Relaxed structures: amorphous Ge17Ag5Se50S28

A learned potential made each cell by melting and quenching, and DFT then relaxed it at 0 K.

A cell of the glass, with its volume free (Ag4Ge17S28Se50), relaxed in r2SCAN+rVV10:
99
Lattice="14.2252 0 0 0 14.2252 0 0 0 14.2252" pbc="T T T"
Se 11.589 0.615 0.063
Ge 11.012 8.785 0.097
S 10.681 11.016 0.076
S 8.64 11.05 0.059
Se 2.235 0.081 0.153
Se 4.595 11.699 0.22
S 12.222 4.635 0.276
Se 10.235 3.81 0.97
Ge 12.549 6.582 1.345
S 5.369 8.15 1.329
Se 6.32 2.405 1.517
Se 3.543 5.097 1.644
Se 1.752 3.6 1.823
Se 13.311 12.493 1.803
Se 7.401 7.315 1.94
Se 10.457 14.152 1.972
Se 10.596 7.616 2.156
Se 1.14 11.394 2.222
Ag 3.736 0.372 2.258
S 13.276 2.358 2.868
Se 5.972 13.31 2.93
Ge 4.911 3.689 2.989
S 4.248 8.241 3.042
Se 7.24 1.109 3.219
Se 14.012 6.215 3.204
Se 0.202 9.514 3.216
S 10.06 11.437 3.571
Ge 11.513 1.269 3.688
S 4.047 10.138 3.726
Ge 12.263 12.158 3.943
Ge 12.953 4.266 4.027
S 10.73 4.577 4.039
Se 7.659 7.948 4.058
Se 3.562 2.254 4.306
S 6.18 4.583 4.601
S 10.249 2.753 4.883
Se 9.629 9.937 5.063
Se 13.57 10.577 5.161
S 12.17 13.994 5.23
Se 5.643 10.38 5.321
Ge 5.814 12.743 5.281
Se 2.265 12.446 5.603
Ge 5.198 3.074 5.955
S 13.701 3.814 6.087
Se 8.009 13.13 6.243
Se 3.987 13.753 6.461
S 8.568 6.058 6.575
S 8.457 11.058 6.736
Se 6.583 1.604 7.101
S 7.368 7.779 7.112
Se 2.293 10.528 7.104
Se 12.299 5.017 7.271
Se 3.976 6.469 7.329
Se 13.439 7.037 7.579
Se 3.844 4.156 7.671
Se 9.912 1.097 7.805
Se 12.42 12.075 7.845
S 8.4 4.816 8.102
S 11.941 1.676 8.492
Se 5.857 7.167 8.585
Se 3.025 11.63 8.981
Ag 5.097 1.07 9.109
Se 13.406 10.638 9.433
Ge 12.477 13.951 9.356
Ag 8.366 1.747 9.625
Ge 0.166 6.375 9.63
Se 9.718 12.164 9.612
Se 9.488 5.996 9.712
S 1.339 4.444 9.771
S 0.347 14.19 10.03
Ag 4.772 3.878 10.149
Ge 0.973 12.044 10.141
Se 1.486 8.223 10.262
S 3.556 0.041 10.641
Se 7.668 12.536 10.687
S 4.854 10.092 10.946
S 11.059 13.332 10.99
S 12.815 5.715 11.106
Se 9.964 9.586 11.063
Se 9.798 4.232 11.19
Se 6.601 2.374 11.313
Se 4.756 6.201 11.417
Ge 0.32 4.461 11.766
Ge 2.753 7.148 12.001
Se 6.377 8.973 12.109
Ge 8.106 10.626 12.088
Se 7.795 4.144 12.409
Se 1.258 11.455 12.402
S 0.08 2.437 12.649
Ge 3.451 10.543 12.647
Ge 3.996 0.581 12.696
Se 9.612 7.793 12.69
S 3.849 2.843 12.97
Se 1.443 5.714 13.401
Se 5.833 13.43 13.455
Se 9.94 2.184 13.555
S 2.912 8.652 13.703
Ge 1.91 2.429 13.973
S 13.187 8.196 14.137

A cell of the glass, with its volume free (Ag6Ge17S28Se50), relaxed in r2SCAN+rVV10:
101
Lattice="13.9899 0 0 0 13.9899 0 0 0 13.9899" pbc="T T T"
Se 1.509 8.518 0.1
Se 12.936 5.338 0.45
Se 11.047 10.526 0.817
Se 9.093 11.915 0.794
Ge 2.559 2.787 0.994
S 11.219 1.063 1.094
Se 6.121 7.758 1.084
Se 3.556 11.372 1.119
Se 5.977 11.541 1.227
Ge 9.22 2.188 1.339
Se 2.975 5.063 1.311
Se 12.727 7.519 1.373
S 4.312 1.574 1.811
Se 7.667 6.057 1.94
S 0.717 1.826 1.964
S 7.876 0.56 2.17
S 5.696 3.032 2.26
Se 2.337 8.323 2.465
Ge 6.267 9.564 2.586
Se 2.598 12.88 2.716
Se 9.413 13.132 2.849
Se 9.408 3.764 3.037
Ge 0.347 7.233 3.105
Se 11.658 10.506 3.057
Ag 12.196 1.795 3.349
Ge 4.231 4.447 3.277
Ag 11.747 4.647 3.307
S 0.205 4.934 3.289
S 8.265 9.398 3.558
Se 12.981 12.423 3.573
Ge 8.553 7.21 3.81
S 10.81 7.194 4.14
Se 1.169 11.777 4.191
Se 4.579 10.044 4.251
Se 2.69 2.949 4.444
S 5.027 6.061 4.437
S 1.216 4.464 5.068
S 13.639 8.102 5.113
Ag 2.984 6.859 5.321
Se 6.02 0.32 5.373
Se 12.355 1.128 5.85
Se 8.052 6.271 5.983
Se 7.719 11.45 6.034
Se 8.192 13.793 6.023
Se 5.443 8.856 6.105
S 11.739 4.512 6.186
Ge 10.402 6.335 6.177
S 8.608 2.754 6.318
S 9.8 10.832 6.309
S 1.179 7.94 6.431
Ge 10.794 2.575 6.807
S 5.253 3.534 7.003
Ge 5.347 1.335 7.422
S 2.749 12.975 7.543
Ag 0.033 2.057 7.696
S 3.151 0.957 7.857
Se 11.626 7.475 7.9
Se 5.494 10.36 7.872
Se 0.399 5.822 8.175
Se 12.595 12.631 8.181
Se 1.756 3.998 8.299
Se 12.395 10.282 8.406
Ge 8.295 2.498 8.547
Ge 10.023 10.565 8.531
Se 4.794 6.692 8.616
Se 3.378 9.75 8.83
Ge 5.5 4.467 9.018
S 6.765 0.929 9.099
Se 10.563 2.067 9.135
Se 8.549 8.791 9.106
Se 11.262 5.658 9.403
Ge 2.958 11.938 9.557
Se 7.769 4.5 9.689
Se 0.883 7.262 9.931
Se 9.675 12.472 9.949
S 0.293 1.2 10.12
Ge 13.629 13.108 10.267
S 1.06 11.403 10.647
Se 4.049 3.529 10.715
Ag 2.729 0.958 10.794
Se 5.602 7.327 10.76
Se 7.667 11.779 10.944
Se 4.375 12.987 11.082
Ge 9.204 8.613 11.362
Ge 11.814 6.652 11.532
S 11.425 8.859 11.579
Se 0.064 6.084 12.035
S 8.51 6.658 12.15
S 12.455 12.797 12.221
Se 3.982 6.836 12.317
S 8.188 10.288 12.493
Se 5.249 3.517 12.743
Se 6.659 1.627 12.816
S 1.833 2.418 12.879
S 3.224 8.931 12.86
Ag 2.446 12.465 12.863
Se 8.65 2.845 13.082
Se 12.004 2.299 13.329
Se 10.385 5.867 13.263
S 13.964 13.101 13.587
Ge 0.108 1.381 13.849

A cell of the glass, with its volume free (Ag4Ge17S28Se50), relaxed in r2SCAN+rVV10:
99
Lattice="14.0689 0 0 0 14.0689 0 0 0 14.0689" pbc="T T T"
S 13.939 12.948 0.057
Ge 11.687 13.183 0.059
Ag 11.014 2.188 0.295
Se 2.76 1.747 0.649
Se 1.448 6.366 0.737
S 3.951 3.581 0.865
Se 13.501 2.824 1.028
S 7.015 0.492 1.225
Se 9.549 7.714 1.206
S 13.01 9.214 1.172
S 5.275 13.467 1.245
Ge 11.883 7.29 1.505
Se 9.797 4.065 1.562
Ag 8.835 12.893 1.558
Se 7.367 4.032 1.841
Ag 6.885 6.632 1.821
S 11.038 14.052 1.961
Ge 2.657 4.924 2.127
S 0.198 13.085 2.087
Se 7.137 10.528 2.243
Se 3.717 0.503 2.353
S 1.285 11.445 2.602
Ag 12.726 4.162 3.013
Ge 13.948 9.748 3.136
Ge 9.366 8.473 3.431
Se 10.5 10.618 3.423
Se 4.319 6.024 3.48
S 7.092 8.606 3.471
Se 10.14 2.831 3.68
Se 12.33 6.553 3.663
S 1.655 8.376 3.664
S 1.474 3.974 3.782
Se 6.92 12.062 3.964
Ge 7.851 3.284 4.09
Se 4.552 12.077 4.099
S 12.299 10.205 4.645
S 6.812 1.463 4.851
Ge 3.04 4.888 5.143
Se 12.685 1.314 5.224
Se 9.894 6.962 5.176
Se 9.799 13.123 5.437
Se 1.817 13.838 5.63
S 7.213 4.689 5.707
Ge 2.073 8.498 5.859
Se 10.561 1.235 6.217
Ge 6.049 2.905 6.407
Se 3.689 2.961 6.351
Ge 4.596 11.671 6.43
S 8.198 7.626 6.642
Se 4.155 9.329 6.804
S 0.328 9.533 6.771
Se 2.307 6.344 6.864
Ge 14.055 0.467 7.033
S 12.967 6 7.046
Se 8.799 12.005 7.223
Se 10.993 5.085 7.37
Se 6.533 12.767 7.437
Se 3.301 13.438 7.434
Se 11.251 9.641 7.82
Se 12.92 12.638 7.843
Ge 13.071 8.107 7.955
Ge 9.389 8.321 8.362
Se 0.67 1.879 8.739
Se 6.229 2.334 8.695
Se 8.32 1.363 9.033
Se 11.538 3.304 8.984
S 7.806 9.59 9.33
S 3.654 4.717 9.614
Se 2.044 10.977 9.561
Se 4.585 6.666 9.975
Se 10.166 6.735 9.993
Se 9.546 3.089 10.137
Se 14.006 7.73 10.089
Ge 13.572 13.005 10.074
Se 6.849 6.182 10.249
S 1.682 12.884 10.597
Se 13.004 1.135 10.746
Ge 0.419 9.907 10.913
S 12.667 11.229 11.121
Se 4.457 0.572 11.35
Ge 8.565 9.513 11.416
Se 0.126 4.462 11.628
S 10.369 8.237 11.638
Se 5.259 12.555 11.688
S 1.713 2.941 11.778
Se 3.599 4.048 11.759
Se 9.116 11.765 11.866
Se 11.023 0.511 12.322
S 7.121 5.673 12.436
S 6 1.995 12.521
S 3.464 9.571 12.657
Se 1.32 9.439 13.082
Se 6.854 9.378 13.063
S 7.436 0.853 13.232
Se 5.888 7.161 13.435
Se 4.06 11.503 13.523
S 12.06 6.102 13.685
Se 10.148 11.233 13.94
Ge 13.873 4.829 13.955

A cell of the glass, with its volume free (Ag6Ge17S28Se50), relaxed in r2SCAN+rVV10:
101
Lattice="14.0331 0 0 0 14.0331 0 0 0 14.0331" pbc="T T T"
Ge 10.053 4.323 0.197
S 13.914 11.396 0.314
Se 9.015 0.742 0.503
Ge 6.909 8.935 0.529
Se 6.087 11.188 0.531
Se 9.283 8.958 0.635
Ge 1.248 3.804 0.691
Se 7.841 4.762 0.928
Se 2.466 0.402 1
Se 13.649 2.121 1.097
Se 0.384 6.004 1.232
S 9.568 11.048 1.339
Ag 1.072 9.44 1.439
Se 4.026 10.476 1.423
S 11.51 5.139 1.791
Se 2.526 6.894 1.804
Se 4.667 14.023 2.048
Se 3.151 3.341 2.071
S 12.281 8.886 2.145
Ag 1.52 12.323 2.2
Se 6.081 7.771 2.46
Ge 12.391 3.28 2.715
Ge 11.241 10.795 2.807
Se 12.344 12.917 2.767
S 10.517 2.192 3.144
Se 3.249 5.294 3.396
Se 6.883 2.469 3.859
S 8.738 13.427 3.898
Se 7.169 9.195 4.005
Se 1.058 10.514 3.971
Ge 10.799 0.165 4.089
Ge 11.806 8.171 4.239
Se 4.163 0.093 4.276
Se 5.85 11.084 4.346
S 13.824 3.575 4.425
S 2.772 9.287 4.684
Se 4.781 2.357 4.858
S 13.653 7.185 4.944
S 10.936 10.098 4.939
S 9.997 7.049 5.097
Se 8.082 1.155 5.361
Se 10.543 4.933 5.454
S 6.084 5.223 5.569
Ge 12.902 5.191 5.674
Se 4.148 10.454 5.903
Se 5.157 7.191 6.022
S 11.518 0.847 6.121
Se 1.394 13.324 6.431
Se 13.624 11.684 6.651
Se 9.121 12.112 6.799
S 8.332 3.056 7.317
Se 0.664 1.21 7.428
Ag 9.518 7.636 7.478
Ge 6.923 4.675 7.63
S 6.063 13.452 7.642
Ge 10.83 13.458 7.708
S 1.608 4.846 8.002
Se 13.431 4.901 7.992
S 0.981 8.578 8.023
Se 4.29 0.536 8.246
Se 4.636 7.153 8.302
Se 6.751 9.786 8.305
S 7.695 6.485 8.611
Ge 2.319 6.901 8.621
Ge 8.818 10.802 8.731
Se 12.659 12.312 8.664
Se 4.902 4.088 8.908
Ag 7.679 1.484 9.146
S 10.448 9.332 9.202
Ge 6.153 11.89 9.316
S 11.595 2.119 9.477
Se 1.412 1.067 9.692
S 5.196 2.023 9.671
Se 10.077 0.482 9.792
Ge 0.857 8.82 10.262
S 8.197 12.171 10.389
Se 1.148 11.154 10.5
S 4.407 11.798 10.535
Ge 13.362 1.535 10.773
S 2.552 7.45 10.845
Se 13.012 7.529 10.906
Se 9.107 5.846 11.086
Se 8.02 3.784 11.163
Se 9.849 9.11 11.408
Ag 5.176 9.761 11.544
Se 13.556 3.726 11.701
Se 12.838 13.824 12.292
Se 1.785 3.682 12.403
Se 11.617 10.276 12.385
S 10.772 5.691 12.639
Se 6.371 7.785 12.573
Ge 0.681 12.336 12.558
Se 7.436 0.313 12.863
S 4.557 4.845 12.932
S 12.925 8.506 12.853
Se 2.792 13.501 12.856
Ge 6.563 3.979 13.075
Se 5.662 1.783 13.335
Se 10.546 2.126 13.446
Ag 4.127 7.099 13.729
S 3.086 9.362 13.813

A cell of the glass, with its volume free (Ag4Ge17S28Se50), relaxed in r2SCAN+rVV10:
99
Lattice="14.2184 0 0 0 14.2184 0 0 0 14.2184" pbc="T T T"
Se 12.226 2.296 0.13
Ge 13.684 8.066 0.058
S 13.594 12.911 0.26
S 3.242 7.481 0.791
Se 2.754 12.856 0.903
Ge 3.779 5.284 0.96
Se 6.489 13.991 0.955
S 13.165 6.15 1.092
S 3.516 10.769 1.25
Se 7.11 6.995 1.352
Se 8.997 3.066 1.541
Se 13.938 9.918 1.53
Se 6.016 4.901 1.722
Se 12.007 13.069 1.791
Ge 1.932 2.272 2.02
Ge 4.444 13.906 2.23
S 2.134 4.542 2.323
Se 11.747 7.016 2.534
Ge 1.878 9.856 2.461
Ag 10.336 4.814 2.743
S 2.341 7.658 2.668
Se 14.083 1.715 2.753
Se 9.688 1.268 2.88
S 3.881 1.717 3.018
S 8.438 7.277 3.056
Se 5.166 8.894 3.676
Se 12.858 12.056 3.704
Se 7.838 0.273 3.9
S 8.595 10.665 4.255
Se 4.779 12.665 4.318
Ge 7.398 8.79 4.405
Se 13.104 7.236 4.474
S 1.819 10.518 4.626
Ag 2.553 4.12 4.85
Se 2.428 12.632 4.769
S 13.716 13.709 5.036
Se 11.095 3.738 5.118
S 7.165 4.769 5.057
Se 0.28 3.174 5.747
S 7.424 1.374 5.801
Ge 11.884 5.855 5.945
Ge 4.846 8.237 5.916
S 3.957 6.175 6.071
Ge 9.111 4.63 6.179
Ag 4.776 0.092 6.433
S 9.853 6.726 6.384
Ge 8.928 11.198 6.423
S 10.038 13.111 6.391
Se 4.406 2.852 6.492
S 7.008 8.155 6.561
Ge 5.659 4.858 6.697
S 10.612 9.728 6.684
Se 13.135 13.096 7.099
Se 3.259 9.505 7.179
Ge 8.848 0.513 7.302
Ag 0.438 1.05 7.392
Se 6.895 10.937 7.693
Ge 0.198 4.061 7.906
Se 13.92 9.637 7.873
S 10.415 1.932 8.004
Se 13.103 6.065 7.96
Se 0.568 11.835 8.197
Se 2.762 0.362 8.322
Se 8.971 3.583 8.335
Se 6.138 13.098 8.476
S 6.553 5.581 8.629
Se 11.726 9.737 8.634
Ge 3.372 2.582 8.655
Se 2.174 4.575 9.148
S 3.869 8.806 9.209
S 7.87 14.201 9.237
Se 13.281 2.498 9.411
S 3.659 10.755 10.018
S 4.986 2.41 10.198
Se 9.439 7.338 10.186
Se 8.943 11.056 10.201
Ge 5.966 4.381 10.497
Se 13.448 6.891 10.937
S 0.67 2.156 10.977
Se 8.053 9.046 11.027
Se 10.793 11.811 11.434
Se 7.945 3.522 11.545
S 0.07 0.31 11.63
Se 4.657 5.947 11.748
Se 12.093 5.139 11.762
Se 3.774 10.513 12.178
Se 11.04 1.96 12.311
Ge 10.112 6.386 12.254
Se 0.898 7.252 12.557
Se 9.14 0.662 12.817
Se 5.994 11.128 12.763
Se 3.424 4.346 12.993
Se 5.864 13.47 12.976
Se 8.339 5.096 13.221
S 11.816 9.054 13.41
Se 9.901 12.745 13.38
Ge 14.01 0.82 13.856
Se 2.128 1.531 14.014
S 10.258 7.863 13.96

A cell of the glass, with its volume free (Ag6Ge17S28Se50), relaxed in r2SCAN+rVV10:
101
Lattice="14.1602 0 0 0 14.1602 0 0 0 14.1602" pbc="T T T"
Ag 5.385 13.971 0.045
Ge 13.604 1.089 0.209
S 0.64 9.258 0.209
Se 4.463 8.791 0.596
S 4.437 11.012 0.617
Se 1.248 13.773 0.6
Se 4.309 5.286 0.744
S 12.114 11.176 0.651
Se 4.511 2.913 0.758
Ge 13.277 4.342 1.15
S 8.858 2.643 1.394
Se 0.727 5.938 1.848
Ge 11.339 7.18 1.878
Ge 13.527 9.996 1.894
S 13.255 2.308 2.045
Se 7.466 4.227 1.956
Se 6.575 13.442 2.2
S 11.519 5.02 2.32
S 9.261 7.498 2.643
Ge 5.335 11.504 2.638
Ag 4.451 0.542 2.789
S 12.612 8.444 3.211
S 2.421 1.674 3.256
Se 6.687 9.69 3.298
Se 0.165 11.641 3.405
Se 2.196 8.662 3.456
Ge 8.654 5.542 3.613
Se 3.285 5.232 4.12
S 8.34 1.528 4.17
S 3.848 12.19 4.2
Se 4.055 7.432 4.287
Se 9.702 14.015 4.295
Ge 2.095 10.793 4.477
Se 1.429 0.604 4.861
Se 13.966 4.341 4.975
S 7.109 6.498 4.993
Se 5.484 3.098 5.061
Se 9.886 4.156 5.182
Ge 7.147 10.043 5.629
Se 11.4 0.692 5.737
Se 6.657 1.232 5.73
Se 1.986 4.445 5.936
Se 9.217 8.894 5.979
Se 10.767 10.647 6.043
Se 7.436 12.322 6.345
Ge 6.412 4.874 6.401
Se 10.639 5.86 6.65
Se 2.928 0.831 6.703
Ge 12.984 5.542 6.76
Se 1.498 11.195 6.763
Se 13.613 7.788 7.072
Se 5.29 9.463 7.06
S 4.593 5.876 7.368
Ge 3.14 12.747 7.428
Se 10.057 1.463 7.48
Se 1.802 7.568 7.578
Ge 5.434 11.775 7.593
S 0.01 2.526 7.752
Se 7.852 4.234 8.164
Se 11.218 11.01 8.324
S 13.462 4.317 8.67
Ag 8.66 11.547 8.683
S 4.78 2.563 8.873
S 12.866 13.644 8.892
Se 7.942 8.73 9.187
S 5.033 6.192 9.343
Se 0.125 1.099 9.426
Ag 1.524 5.418 9.372
S 2.131 8.754 9.379
Ge 10.879 0.394 9.456
Ge 6.052 4.209 9.722
S 2.558 12.931 9.661
Se 2.778 3.058 9.773
Se 6.059 12.453 9.786
Se 10.175 8.32 9.919
Ag 0.646 11.389 9.997
Se 4.036 11.455 10.508
Se 11.088 2.395 10.712
Se 9.629 12.933 10.758
S 1.544 7.507 10.915
S 6.76 9.348 10.961
Se 9.975 6.247 11.064
Se 12.889 10.172 11.086
S 3.321 4.079 11.634
Se 6.829 3.755 11.895
S 6.228 7.608 11.972
Se 8.311 0.242 12.149
S 4.461 0.525 12.134
Ge 4.789 2.603 12.578
Ge 10.236 1.517 12.735
Se 0.912 12.673 12.685
Se 0.432 2.601 12.838
Ag 2.964 8.084 12.764
S 13.182 4.296 13.062
S 9.609 6.872 13.12
Ge 13.633 10.822 13.157
Se 11.644 7.633 13.732
S 9.88 3.399 13.898
Se 11.585 14.096 13.855
Se 6.666 8.102 14.047
Se 2.14 5.757 14.144
